Relaxed structures from a DFT study of these cases:
- HfCl4 adsorbed on a full inhibitor layer of (dimethylamino)trimethylsilane (bound by SiMe3(NMe2) + H* → SiC3H9* + C2H7N; 2.8 per nm²) on Cu2O(100) with 5.6 bridging OH per nm² (a model of copper's native oxide)
- the reaction HfCl4 → HfCl3* + Cl* at a full inhibitor layer of (dimethylamino)trimethylsilane (bound by SiMe3(NMe2) + H* → SiC3H9* + C2H7N; 2.8 per nm²) on Cu2O(100) with 5.6 bridging OH per nm² (a model of copper's native oxide)
- the reaction O-H* + HfCl4 → O-HfCl3* + HCl at a full inhibitor layer of (dimethylamino)trimethylsilane (bound by SiMe3(NMe2) + H* → SiC3H9* + C2H7N; 2.8 per nm²) on Cu2O(100) with 5.6 bridging OH per nm² (a model of copper's native oxide)
- the reaction O-[C3H9Si]* + HfCl4 → O-HfCl3* + [C3H9Si]Cl at a full inhibitor layer of (dimethylamino)trimethylsilane (bound by SiMe3(NMe2) + H* → SiC3H9* + C2H7N; 2.8 per nm²) on Cu2O(100) with 5.6 bridging OH per nm² (a model of copper's native oxide)
- HfCl4 adsorbed on a full inhibitor layer of (dimethylamino)trimethylsilane (bound by SiMe3(NMe2) + H* → SiC3H9* + C2H7N; 2.8 per nm²), less one molecule per cell, on Cu2O(100) with 5.6 bridging OH per nm² (a model of copper's native oxide)
- the reaction HfCl4 → HfCl3* + Cl* at a full inhibitor layer of (dimethylamino)trimethylsilane (bound by SiMe3(NMe2) + H* → SiC3H9* + C2H7N; 2.8 per nm²), less one molecule per cell, on Cu2O(100) with 5.6 bridging OH per nm² (a model of copper's native oxide)
- the reaction O-H* + HfCl4 → O-HfCl3* + HCl at a full inhibitor layer of (dimethylamino)trimethylsilane (bound by SiMe3(NMe2) + H* → SiC3H9* + C2H7N; 2.8 per nm²), less one molecule per cell, on Cu2O(100) with 5.6 bridging OH per nm² (a model of copper's native oxide)
- the reaction O-[C3H9Si]* + HfCl4 → O-HfCl3* + [C3H9Si]Cl at a full inhibitor layer of (dimethylamino)trimethylsilane (bound by SiMe3(NMe2) + H* → SiC3H9* + C2H7N; 2.8 per nm²), less one molecule per cell, on Cu2O(100) with 5.6 bridging OH per nm² (a model of copper's native oxide)

They can include metastable forms and reference structures, such as a clean host or a free molecule. Learned potentials proposed many of the starting structures, and made any amorphous part.

A slab (C12Cl4Cu64H48HfO40Si4), relaxed in r2SCAN+rVV10 with the first 56 atoms held:
173
Lattice="11.9648 0 0 0 11.9648 0 0 0 30" pbc="T T F"
H 2.984 0.804 6.008
H 8.967 0.816 6.012
H 5.975 3.802 6.002
H 11.955 3.81 6.005
H 2.991 6.791 6.003
H 8.97 6.787 6
H 5.982 9.79 6.003
H 11.963 9.783 6.015
O 5.976 2.989 6.521
O 11.957 2.994 6.521
O 2.989 5.976 6.522
O 8.971 5.975 6.521
O 5.98 8.975 6.521
O 11.962 8.967 6.53
O 2.984 11.954 6.526
O 8.966 11.963 6.525
Cu 1.565 0.014 7.71
Cu 4.402 0.014 7.711
Cu 7.549 0.019 7.712
Cu 10.384 0.017 7.71
Cu 1.411 3.013 7.706
Cu 4.558 3.011 7.706
Cu 7.394 3.013 7.707
Cu 10.54 3.014 7.707
Cu 1.57 6.001 7.707
Cu 4.406 5.999 7.709
Cu 7.552 5.999 7.706
Cu 10.388 6.001 7.708
Cu 1.416 8.988 7.714
Cu 4.563 8.997 7.707
Cu 7.397 8.995 7.708
Cu 10.542 8.988 7.713
O 5.975 0.001 8.656
O 2.984 2.989 8.651
O 8.967 2.991 8.653
O 5.98 5.982 8.652
O 11.962 5.983 8.652
O 2.992 8.972 8.655
O 8.968 8.971 8.656
O 11.957 11.963 8.655
Cu 2.983 1.487 9.713
Cu 5.978 1.505 9.71
Cu 8.969 1.488 9.714
Cu 11.959 1.503 9.708
Cu 2.985 4.491 9.708
Cu 5.98 4.481 9.716
Cu 8.97 4.493 9.71
Cu 11.96 4.482 9.714
Cu 2.989 7.469 9.715
Cu 5.978 7.486 9.708
Cu 8.969 7.469 9.718
Cu 11.961 7.485 9.71
Cu 2.986 10.476 9.71
Cu 5.977 10.463 9.717
Cu 8.969 10.476 9.71
Cu 11.958 10.46 9.715
O 5.895 2.99 10.785
O 11.877 2.991 10.782
O 3.017 5.978 10.789
O 8.942 5.977 10.792
O 0.065 8.97 10.792
O 6.051 8.97 10.792
O 2.969 11.963 10.792
O 8.988 11.962 10.792
Cu 4.383 2.99 11.831
Cu 10.363 2.98 11.828
Cu 1.577 8.974 11.846
Cu 1.485 0.008 11.883
Cu 1.383 3.002 11.869
Cu 7.365 2.967 11.872
Cu 1.521 5.974 11.858
Cu 4.499 5.997 11.886
Cu 7.462 5.97 11.888
Cu 10.443 5.997 11.856
Cu 4.578 8.976 11.882
Cu 7.557 8.957 11.853
Cu 10.558 8.956 11.882
Cu 4.465 11.922 11.864
Cu 7.496 11.942 11.869
Cu 10.475 11.943 11.882
O 2.887 3.016 12.904
O 8.869 2.952 12.905
O 0 5.994 12.893
O 9.056 8.938 12.927
O 3.072 8.993 12.922
O 5.981 11.9 12.914
O 0 0.001 12.972
O 5.982 5.982 12.985
Cu 2.897 1.436 13.841
Cu 8.968 1.375 13.844
Cu 5.752 1.501 13.839
Cu 11.719 4.443 13.838
Cu 8.869 4.531 13.844
Cu 2.995 4.594 13.84
Cu 11.747 1.597 13.867
Cu 5.783 4.373 13.862
Cu 3.071 7.418 13.868
Cu 8.965 7.361 13.87
Cu 0.212 7.536 13.862
Cu 6.189 7.547 13.933
Cu 0.191 10.384 13.895
Cu 6.217 10.366 13.896
Cu 9.057 10.514 13.872
Cu 2.978 10.569 13.865
O 2.827 0.029 15.038
O 5.472 2.924 14.975
O 11.424 3.036 14.989
O 8.806 5.937 15.042
O 3.045 5.997 15.05
O 0.491 8.945 15.015
O 6.508 8.97 15.068
O 9.024 11.937 15.053
H 9.852 0.03 15.546
H 3.877 5.945 15.538
H 3.583 0.086 15.635
H 9.563 5.875 15.637
H 2.097 2.523 16.324
H 8.102 3.429 16.322
H 1.894 4.266 16.504
H 9.913 9.747 16.524
H 3.95 9.929 16.536
H 7.884 1.694 16.55
Si 5.732 2.88 16.609
Si 11.7 3.098 16.62
H 1.076 6.537 16.616
H 9.906 7.993 16.575
H 3.954 8.175 16.572
Si 0.263 8.886 16.654
Si 6.267 9.04 16.708
H 1.236 11.191 16.676
H 7.025 11.411 16.662
H 5.565 5.331 16.817
H 7.291 6.774 16.794
H 5.125 0.494 16.894
H 11.517 0.653 16.855
C 7.557 2.677 16.902
C 1.564 3.297 16.888
H 11.113 5.491 16.877
C 10.393 8.881 16.99
C 4.424 9.063 17.008
H 4.018 4.554 17.24
H 9.981 1.442 17.289
H 3.729 1.54 17.267
C 5.104 4.482 17.329
H 9.712 4.461 17.274
C 1.065 7.349 17.347
C 4.811 1.435 17.356
C 11.068 1.51 17.364
C 10.795 4.56 17.355
C 1.033 10.416 17.421
C 7.053 10.595 17.387
C 7.027 7.539 17.53
H 2.103 7.539 17.624
H 8.103 10.429 17.633
H 1.857 3.224 17.939
H 1.986 10.179 17.895
H 7.838 2.779 17.953
H 7.944 7.808 18.056
H 10.179 8.913 18.063
H 4.183 9.082 18.076
H 0.539 7.002 18.241
H 0.354 10.846 18.165
H 6.344 7.094 18.256
H 6.545 10.924 18.298
H 5.043 1.345 18.422
H 11.335 1.43 18.421
H 5.358 4.573 18.389
H 11.037 4.663 18.417
Cl 2.085 0.864 19.977
Cl 10.703 11.022 20.474
Cl 2.012 9.034 20.611
Hf 0.991 11.068 20.992
Cl 1.131 11.439 23.255

A slab (C12Cl4Cu64H48HfO40Si4), relaxed in r2SCAN+rVV10 with the first 56 atoms held:
173
Lattice="11.9648 0 0 0 11.9648 0 0 0 30" pbc="T T F"
H 2.984 0.804 6.008
H 8.967 0.816 6.012
H 5.975 3.802 6.002
H 11.955 3.81 6.005
H 2.991 6.791 6.003
H 8.97 6.787 6
H 5.982 9.79 6.003
H 11.963 9.783 6.015
O 5.976 2.989 6.521
O 11.957 2.994 6.521
O 2.989 5.976 6.522
O 8.971 5.975 6.521
O 5.98 8.975 6.521
O 11.962 8.967 6.53
O 2.984 11.954 6.526
O 8.966 11.963 6.525
Cu 1.565 0.014 7.71
Cu 4.402 0.014 7.711
Cu 7.549 0.019 7.712
Cu 10.384 0.017 7.71
Cu 1.411 3.013 7.706
Cu 4.558 3.011 7.706
Cu 7.394 3.013 7.707
Cu 10.54 3.014 7.707
Cu 1.57 6.001 7.707
Cu 4.406 5.999 7.709
Cu 7.552 5.999 7.706
Cu 10.388 6.001 7.708
Cu 1.416 8.988 7.714
Cu 4.563 8.997 7.707
Cu 7.397 8.995 7.708
Cu 10.542 8.988 7.713
O 5.975 0.001 8.656
O 2.984 2.989 8.651
O 8.967 2.991 8.653
O 5.98 5.982 8.652
O 11.962 5.983 8.652
O 2.992 8.972 8.655
O 8.968 8.971 8.656
O 11.957 11.963 8.655
Cu 2.983 1.487 9.713
Cu 5.978 1.505 9.71
Cu 8.969 1.488 9.714
Cu 11.959 1.503 9.708
Cu 2.985 4.491 9.708
Cu 5.98 4.481 9.716
Cu 8.97 4.493 9.71
Cu 11.96 4.482 9.714
Cu 2.989 7.469 9.715
Cu 5.978 7.486 9.708
Cu 8.969 7.469 9.718
Cu 11.961 7.485 9.71
Cu 2.986 10.476 9.71
Cu 5.977 10.463 9.717
Cu 8.969 10.476 9.71
Cu 11.958 10.46 9.715
O 5.898 2.99 10.783
O 11.874 2.99 10.781
O 3.007 5.977 10.789
O 8.959 5.977 10.793
O 0.074 8.97 10.791
O 6.05 8.97 10.79
O 2.967 11.963 10.791
O 8.985 11.962 10.791
Cu 4.38 2.987 11.816
Cu 10.36 2.979 11.824
Cu 1.586 8.976 11.842
Cu 7.565 8.957 11.836
Cu 1.481 0.004 11.878
Cu 1.383 3.002 11.862
Cu 7.368 2.968 11.869
Cu 1.517 5.976 11.869
Cu 4.496 6.012 11.874
Cu 7.474 5.972 11.881
Cu 10.456 6.006 11.863
Cu 4.576 8.981 11.879
Cu 10.563 8.953 11.877
Cu 4.463 11.911 11.864
Cu 7.494 11.944 11.87
Cu 10.474 11.934 11.877
O 2.891 3.011 12.892
O 8.871 2.954 12.903
O 0.004 6.007 12.916
O 9.059 8.934 12.917
O 3.076 8.999 12.927
O 5.978 11.898 12.912
O 5.986 6.002 12.963
O 11.962 11.956 12.967
Cu 2.877 1.438 13.834
Cu 8.978 1.372 13.833
Cu 5.755 1.515 13.812
Cu 5.798 4.391 13.835
Cu 11.744 4.441 13.844
Cu 8.881 4.534 13.837
Cu 2.992 4.588 13.828
Cu 11.767 1.593 13.857
Cu 3.074 7.419 13.862
Cu 8.984 7.361 13.865
Cu 0.227 7.555 13.878
Cu 6.214 7.561 13.914
Cu 0.2 10.384 13.905
Cu 6.242 10.367 13.89
Cu 9.063 10.51 13.861
Cu 2.954 10.575 13.866
O 5.481 2.944 14.945
O 2.762 0.036 15.033
O 11.45 3.026 14.988
O 8.829 5.937 15.041
O 3.048 5.99 15.038
O 0.52 8.959 15.038
O 9.03 11.934 15.043
O 6.557 8.973 15.057
H 9.858 0.023 15.539
H 3.877 5.934 15.531
H 9.587 5.872 15.634
H 3.487 0.087 15.667
H 2.129 2.461 16.338
H 8.126 3.476 16.295
H 7.936 1.732 16.482
H 1.945 4.208 16.494
H 9.929 8.017 16.54
H 3.978 8.18 16.47
H 3.981 9.931 16.55
Si 5.766 2.885 16.57
Si 11.735 3.067 16.617
H 0.997 6.502 16.642
H 9.95 9.769 16.569
H 5.085 0.504 16.674
Si 0.293 8.89 16.678
Si 6.294 9.025 16.693
H 7.012 11.411 16.696
H 11.535 0.617 16.844
H 5.556 5.321 16.845
H 7.27 6.74 16.77
H 1.229 11.192 16.771
C 7.591 2.701 16.854
C 1.6 3.247 16.886
H 11.127 5.456 16.891
C 10.42 8.88 17
C 4.448 9.035 16.968
C 4.892 1.391 17.288
H 10.016 1.418 17.312
H 9.756 4.409 17.333
H 4.031 4.509 17.279
C 5.119 4.451 17.344
C 1.083 7.334 17.344
H 3.817 1.53 17.412
C 11.105 1.478 17.363
C 10.84 4.521 17.378
C 7.059 10.577 17.4
H 2.149 7.483 17.522
C 7.051 7.519 17.505
C 1.072 10.385 17.49
H 8.112 10.423 17.636
H 7.865 2.782 17.91
H 1.88 3.185 17.941
H 2.049 10.133 17.904
H 7.995 7.773 17.99
H 4.195 8.989 18.031
H 10.194 8.865 18.07
H 5.329 1.159 18.265
H 0.62 7.036 18.289
H 6.387 7.099 18.264
H 0.451 10.766 18.304
H 6.546 10.874 18.319
H 11.394 1.39 18.414
H 5.394 4.517 18.4
H 11.117 4.628 18.432
Cl 3.857 11.091 20.235
Cl 3.472 2.889 20.458
Cl 6.923 1.322 20.65
Hf 4.689 1.063 21.16
Cl 4.494 0.916 23.445

A slab (C12Cl4Cu64H48HfO40Si4), relaxed in r2SCAN+rVV10 with the first 56 atoms held:
173
Lattice="11.9648 0 0 0 11.9648 0 0 0 30" pbc="T T F"
H 2.984 0.804 6.008
H 8.967 0.816 6.012
H 5.975 3.802 6.002
H 11.955 3.81 6.005
H 2.991 6.791 6.003
H 8.97 6.787 6
H 5.982 9.79 6.003
H 11.963 9.783 6.015
O 5.976 2.989 6.521
O 11.957 2.994 6.521
O 2.989 5.976 6.522
O 8.971 5.975 6.521
O 5.98 8.975 6.521
O 11.962 8.967 6.53
O 2.984 11.954 6.526
O 8.966 11.963 6.525
Cu 1.565 0.014 7.71
Cu 4.402 0.014 7.711
Cu 7.549 0.019 7.712
Cu 10.384 0.017 7.71
Cu 1.411 3.013 7.706
Cu 4.558 3.011 7.706
Cu 7.394 3.013 7.707
Cu 10.54 3.014 7.707
Cu 1.57 6.001 7.707
Cu 4.406 5.999 7.709
Cu 7.552 5.999 7.706
Cu 10.388 6.001 7.708
Cu 1.416 8.988 7.714
Cu 4.563 8.997 7.707
Cu 7.397 8.995 7.708
Cu 10.542 8.988 7.713
O 5.975 0.001 8.656
O 2.984 2.989 8.651
O 8.967 2.991 8.653
O 5.98 5.982 8.652
O 11.962 5.983 8.652
O 2.992 8.972 8.655
O 8.968 8.971 8.656
O 11.957 11.963 8.655
Cu 2.983 1.487 9.713
Cu 5.978 1.505 9.71
Cu 8.969 1.488 9.714
Cu 11.959 1.503 9.708
Cu 2.985 4.491 9.708
Cu 5.98 4.481 9.716
Cu 8.97 4.493 9.71
Cu 11.96 4.482 9.714
Cu 2.989 7.469 9.715
Cu 5.978 7.486 9.708
Cu 8.969 7.469 9.718
Cu 11.961 7.485 9.71
Cu 2.986 10.476 9.71
Cu 5.977 10.463 9.717
Cu 8.969 10.476 9.71
Cu 11.958 10.46 9.715
O 5.899 2.991 10.786
O 11.873 2.989 10.781
O 2.965 5.976 10.79
O 8.997 5.979 10.793
O 0.08 8.97 10.793
O 6.053 8.971 10.789
O 3.008 11.961 10.791
O 8.943 11.963 10.791
Cu 4.382 2.978 11.825
Cu 10.364 2.996 11.829
Cu 7.563 8.975 11.843
Cu 7.46 0.015 11.883
Cu 1.379 2.961 11.867
Cu 7.366 3.013 11.879
Cu 1.484 5.97 11.885
Cu 4.464 6.008 11.858
Cu 7.502 5.975 11.866
Cu 10.483 6.008 11.884
Cu 1.586 8.954 11.854
Cu 4.583 8.951 11.884
Cu 10.568 8.98 11.879
Cu 1.513 11.947 11.865
Cu 4.492 11.939 11.884
Cu 10.441 11.916 11.859
O 2.886 2.941 12.896
O 8.874 3.03 12.909
O 5.983 6.011 12.902
O 3.082 8.925 12.932
O 9.061 8.997 12.916
O 11.96 11.901 12.902
O 5.978 0.006 12.977
O 0.004 5.998 12.979
Cu 3.009 1.366 13.836
Cu 8.866 1.445 13.834
Cu 11.736 1.51 13.816
Cu 2.876 4.517 13.838
Cu 5.724 4.455 13.837
Cu 9.018 4.607 13.842
Cu 5.763 1.61 13.861
Cu 11.784 4.385 13.851
Cu 2.965 7.345 13.867
Cu 9.076 7.427 13.869
Cu 0.215 7.567 13.921
Cu 6.221 7.558 13.861
Cu 0.246 10.372 13.886
Cu 6.181 10.392 13.903
Cu 3.088 10.504 13.871
Cu 8.934 10.572 13.854
O 8.758 0.033 15.02
O 11.483 2.932 14.958
O 5.433 3.046 14.987
O 2.787 5.92 15.037
O 6.501 8.961 15.024
O 3.073 11.93 15.049
O 9.087 6.008 15.053
O 0.538 8.985 15.064
H 3.907 0.018 15.534
H 9.93 5.962 15.523
H 9.495 0.082 15.64
H 3.526 5.86 15.655
H 8.094 2.571 16.275
H 2.137 3.377 16.319
H 3.925 8.025 16.417
H 1.917 1.644 16.549
H 7.875 4.304 16.514
H 9.939 8.214 16.541
Si 11.731 2.845 16.592
Si 5.729 3.093 16.615
H 6.909 6.465 16.607
H 3.95 9.768 16.628
H 9.944 9.968 16.58
H 1.184 11.379 16.61
Si 6.256 8.865 16.662
Si 0.293 9.048 16.703
H 11.096 0.463 16.755
H 5.602 0.64 16.82
H 1.273 6.769 16.761
H 7.316 11.108 16.776
C 1.586 2.627 16.896
C 7.557 3.319 16.867
H 11.589 5.285 16.884
H 5.062 5.468 16.911
C 4.415 8.835 16.966
C 10.418 9.08 17.009
H 9.708 1.509 17.168
H 10.024 4.519 17.244
H 4.06 1.391 17.303
C 10.787 1.379 17.267
H 3.716 4.38 17.333
C 7.044 7.298 17.3
C 5.148 1.482 17.351
C 11.106 4.425 17.355
C 4.797 4.519 17.385
H 8.12 7.423 17.43
C 1.084 10.609 17.377
C 1.046 7.536 17.506
C 7.026 10.347 17.505
H 2.091 10.403 17.747
H 1.86 2.729 17.95
H 7.86 3.215 17.913
H 1.984 7.783 18.007
H 4.184 8.713 18.028
H 7.928 10.06 18.049
H 10.187 9.058 18.078
H 6.338 10.804 18.219
H 0.482 11.021 18.192
H 11.004 1.231 18.328
H 6.617 7.014 18.266
H 0.374 7.106 18.252
H 5.442 1.389 18.4
H 11.339 4.475 18.423
H 5.065 4.621 18.441
Cl 3.999 10.959 20.043
Cl 0.925 1.161 20.499
Cl 0.625 9.322 20.741
Hf 1.967 11.16 21.106
Cl 2.383 11.274 23.362

A slab (C12Cu64H48O40Si4), relaxed in r2SCAN+rVV10 with the first 56 atoms held:
168
Lattice="11.9648 0 0 0 11.9648 0 0 0 25" pbc="T T F"
H 2.984 0.804 6.008
H 8.967 0.816 6.012
H 5.975 3.802 6.002
H 11.955 3.81 6.005
H 2.991 6.791 6.003
H 8.97 6.787 6
H 5.982 9.79 6.003
H 11.963 9.783 6.015
O 5.976 2.989 6.521
O 11.957 2.994 6.521
O 2.989 5.976 6.522
O 8.971 5.975 6.521
O 5.98 8.975 6.521
O 11.962 8.967 6.53
O 2.984 11.954 6.526
O 8.966 11.963 6.525
Cu 1.565 0.014 7.71
Cu 4.402 0.014 7.711
Cu 7.549 0.019 7.712
Cu 10.384 0.017 7.71
Cu 1.411 3.013 7.706
Cu 4.558 3.011 7.706
Cu 7.394 3.013 7.707
Cu 10.54 3.014 7.707
Cu 1.57 6.001 7.707
Cu 4.406 5.999 7.708
Cu 7.552 5.999 7.706
Cu 10.388 6.001 7.708
Cu 1.416 8.988 7.714
Cu 4.563 8.997 7.707
Cu 7.397 8.995 7.708
Cu 10.542 8.988 7.713
O 5.975 0.001 8.656
O 2.984 2.989 8.651
O 8.967 2.991 8.653
O 5.98 5.982 8.652
O 11.962 5.983 8.652
O 2.992 8.972 8.655
O 8.968 8.971 8.656
O 11.957 11.963 8.655
Cu 2.983 1.487 9.713
Cu 5.978 1.505 9.71
Cu 8.969 1.488 9.714
Cu 11.959 1.503 9.708
Cu 2.985 4.491 9.708
Cu 5.98 4.481 9.716
Cu 8.97 4.493 9.71
Cu 11.96 4.482 9.714
Cu 2.989 7.469 9.715
Cu 5.978 7.486 9.708
Cu 8.969 7.469 9.718
Cu 11.961 7.485 9.71
Cu 2.986 10.476 9.71
Cu 5.977 10.463 9.717
Cu 8.969 10.476 9.71
Cu 11.958 10.46 9.715
O 5.892 2.99 10.785
O 11.873 2.991 10.781
O 3.008 5.978 10.789
O 8.948 5.977 10.793
O 0.079 8.97 10.792
O 6.06 8.97 10.79
O 2.963 11.963 10.792
O 8.992 11.962 10.791
Cu 4.377 2.989 11.826
Cu 10.361 2.984 11.826
Cu 1.587 8.984 11.849
Cu 7.569 8.954 11.847
Cu 1.483 0.009 11.887
Cu 1.376 3.005 11.872
Cu 7.36 2.968 11.874
Cu 1.515 5.981 11.865
Cu 4.493 6.002 11.882
Cu 7.466 5.962 11.886
Cu 10.447 6.014 11.862
Cu 4.588 8.986 11.881
Cu 10.57 8.951 11.883
Cu 4.463 11.924 11.861
Cu 10.476 11.934 11.884
Cu 7.498 11.956 11.866
O 2.884 3.016 12.901
O 8.868 2.956 12.902
O 0 6.022 12.908
O 9.065 8.928 12.923
O 3.085 9.011 12.924
O 5.981 11.915 12.906
O 5.98 5.977 12.974
O 11.963 11.96 12.977
Cu 2.892 1.44 13.841
Cu 8.991 1.375 13.831
Cu 5.735 1.514 13.833
Cu 8.874 4.533 13.841
Cu 11.72 4.458 13.834
Cu 3.006 4.597 13.83
Cu 11.751 1.603 13.854
Cu 5.768 4.369 13.851
Cu 3.08 7.431 13.859
Cu 8.954 7.354 13.867
Cu 6.197 7.549 13.908
Cu 0.247 7.566 13.871
Cu 0.217 10.388 13.91
Cu 6.23 10.371 13.87
Cu 9.062 10.508 13.86
Cu 2.973 10.585 13.869
O 2.811 0.041 15.047
O 5.447 2.93 14.976
O 11.431 3.042 14.978
O 8.792 5.933 15.045
O 3.06 6.003 15.034
O 0.546 8.963 15.039
O 6.527 8.973 15.037
O 9.046 11.934 15.036
H 9.877 0.018 15.525
H 3.891 5.954 15.525
H 3.562 0.098 15.65
H 9.544 5.876 15.648
H 2.11 2.518 16.309
H 8.094 3.456 16.298
H 7.888 1.716 16.505
H 1.906 4.258 16.504
H 9.945 7.979 16.534
H 3.972 8.197 16.526
H 9.952 9.732 16.515
H 3.961 9.951 16.523
Si 5.731 2.896 16.606
Si 11.712 3.082 16.608
H 0.968 6.486 16.636
H 6.952 11.452 16.63
Si 0.3 8.88 16.677
Si 6.283 9.058 16.675
H 11.554 0.631 16.818
H 5.575 5.347 16.806
H 7.288 6.787 16.786
H 1.29 11.158 16.786
H 5.105 0.515 16.91
C 7.559 2.692 16.873
C 1.575 3.285 16.878
H 11.086 5.464 16.903
C 10.423 8.858 16.976
C 4.442 9.078 16.976
H 4.03 4.579 17.247
H 10.009 1.402 17.253
C 11.096 1.479 17.334
H 3.734 1.578 17.316
H 9.714 4.403 17.309
C 5.117 4.502 17.326
C 1.084 7.318 17.333
C 7.065 10.621 17.329
C 4.817 1.46 17.378
C 10.796 4.521 17.373
H 2.156 7.448 17.487
C 7.044 7.567 17.512
C 1.06 10.372 17.511
H 8.137 10.491 17.484
H 7.851 2.781 17.922
H 1.865 3.204 17.929
H 7.974 7.836 18.015
H 10.183 8.871 18.043
H 4.203 9.078 18.044
H 1.997 10.107 18.003
H 0.637 7.03 18.289
H 6.37 7.143 18.258
H 0.391 10.789 18.267
H 6.618 10.911 18.284
H 5.079 1.369 18.436
H 11.359 1.387 18.391
H 5.382 4.597 18.383
H 11.056 4.615 18.432

A slab (C12Cu64H48O40Si4), relaxed in r2SCAN+rVV10 with the first 56 atoms held:
168
Lattice="11.9648 0 0 0 11.9648 0 0 0 25" pbc="T T F"
H 2.984 0.804 6.008
H 8.967 0.816 6.012
H 5.975 3.802 6.002
H 11.955 3.81 6.005
H 2.991 6.791 6.003
H 8.97 6.787 6
H 5.982 9.79 6.003
H 11.963 9.783 6.015
O 5.976 2.989 6.521
O 11.957 2.994 6.521
O 2.989 5.976 6.522
O 8.971 5.975 6.521
O 5.98 8.975 6.521
O 11.962 8.967 6.53
O 2.984 11.954 6.526
O 8.966 11.963 6.525
Cu 1.565 0.014 7.71
Cu 4.402 0.014 7.711
Cu 7.549 0.019 7.712
Cu 10.384 0.017 7.71
Cu 1.411 3.013 7.706
Cu 4.558 3.011 7.706
Cu 7.394 3.013 7.707
Cu 10.54 3.014 7.707
Cu 1.57 6.001 7.707
Cu 4.406 5.999 7.708
Cu 7.552 5.999 7.706
Cu 10.388 6.001 7.708
Cu 1.416 8.988 7.714
Cu 4.563 8.997 7.707
Cu 7.397 8.995 7.708
Cu 10.542 8.988 7.713
O 5.975 0.001 8.656
O 2.984 2.989 8.651
O 8.967 2.991 8.653
O 5.98 5.982 8.652
O 11.962 5.983 8.652
O 2.992 8.972 8.655
O 8.968 8.971 8.656
O 11.957 11.963 8.655
Cu 2.983 1.487 9.713
Cu 5.978 1.505 9.71
Cu 8.969 1.488 9.714
Cu 11.959 1.503 9.708
Cu 2.985 4.491 9.708
Cu 5.98 4.481 9.716
Cu 8.97 4.493 9.71
Cu 11.96 4.482 9.714
Cu 2.989 7.469 9.715
Cu 5.978 7.486 9.708
Cu 8.969 7.469 9.718
Cu 11.961 7.485 9.71
Cu 2.986 10.476 9.71
Cu 5.977 10.463 9.717
Cu 8.969 10.476 9.71
Cu 11.958 10.46 9.715
O 8.956 -0.001 10.789
O 5.924 2.991 10.788
O 11.9 2.989 10.785
O 2.951 5.976 10.79
O 8.969 5.979 10.792
O 0.065 8.97 10.791
O 6.039 8.97 10.786
O 3.006 11.962 10.789
Cu 4.412 2.994 11.836
Cu 10.394 2.995 11.838
Cu 1.57 8.954 11.848
Cu 7.551 8.971 11.835
Cu 7.467 0.009 11.873
Cu 1.415 2.975 11.865
Cu 7.399 3.003 11.876
Cu 1.459 5.977 11.874
Cu 4.44 5.985 11.872
Cu 7.472 5.965 11.863
Cu 10.451 6 11.883
Cu 4.569 8.936 11.878
Cu 10.553 8.983 11.873
Cu 4.498 11.945 11.865
Cu 10.449 11.939 11.862
Cu 1.515 11.958 11.865
O 2.916 2.978 12.909
O 8.905 3.022 12.917
O 5.958 5.974 12.909
O 3.066 8.91 12.922
O 9.047 8.996 12.909
O 11.963 11.927 12.906
O 11.937 6.003 12.972
O 5.978 11.95 12.958
Cu 3.049 1.399 13.838
Cu 5.763 4.405 13.839
Cu 11.792 4.385 13.849
Cu 6.162 10.346 13.849
Cu 3.117 10.505 13.828
Cu 8.942 10.575 13.844
Cu 8.896 1.445 13.857
Cu 11.779 1.516 13.859
Cu 5.811 1.559 13.898
Cu 2.828 4.546 13.861
Cu 8.974 4.604 13.851
Cu 2.898 7.342 13.865
Cu 9.031 7.432 13.871
Cu 6.191 7.514 13.874
Cu 0.103 7.568 13.936
Cu 0.182 10.364 13.852
O 8.9 0.025 15.042
O 11.554 2.945 14.992
O 5.524 2.999 15.008
O 6.461 8.932 15.011
O 3.248 11.934 14.993
O 2.725 5.944 15.073
O 8.969 6.014 15.055
O 0.389 8.991 15.076
H 1.825 5.985 15.426
H 8.059 11.96 15.517
H 9.777 5.984 15.581
H 2.515 11.896 15.619
H 3.721 9.339 16.237
H 2.224 3.593 16.402
H 8.105 3.964 16.363
H 5.561 5.659 16.546
H 9.936 10.366 16.532
H 0.778 11.666 16.539
H 8.063 2.216 16.61
Si 11.795 2.982 16.629
Si 5.785 3.199 16.634
H 11.579 5.443 16.637
H 4.051 7.64 16.583
H 9.757 8.614 16.631
Si 6.127 8.98 16.635
H 6.116 11.458 16.61
Si 0.168 9.262 16.693
H 10.607 0.8 16.766
H 2.058 1.879 16.755
H 4.489 1.097 16.929
C 7.623 3.164 16.933
H 7.505 6.922 16.888
C 4.306 8.663 16.871
C 1.654 2.867 16.99
H 4.026 4.917 16.969
C 10.316 9.468 17.026
C 5.103 4.857 17.13
H 2.16 10.681 17.12
C 11.163 4.63 17.241
H 10.073 4.677 17.194
H 1.772 7.439 17.246
C 6.582 10.689 17.234
C 1.079 10.825 17.172
H 7.668 10.823 17.228
C 10.866 1.596 17.469
C 4.941 1.834 17.598
C 7.141 7.708 17.556
C 0.871 7.858 17.7
H 9.932 1.96 17.898
H 0.148 7.058 17.851
H 3.993 8.809 17.909
H 1.858 3.058 18.048
H 7.865 3.305 17.991
H 8.01 8.17 18.027
H 10.101 9.549 18.096
H 5.647 1.313 18.246
H 4.146 2.241 18.225
H 5.307 5.056 18.186
H 0.838 11.104 18.202
H 11.459 1.16 18.276
H 11.457 4.812 18.278
H 6.547 7.234 18.34
H 6.24 10.857 18.258
H 1.156 8.227 18.69
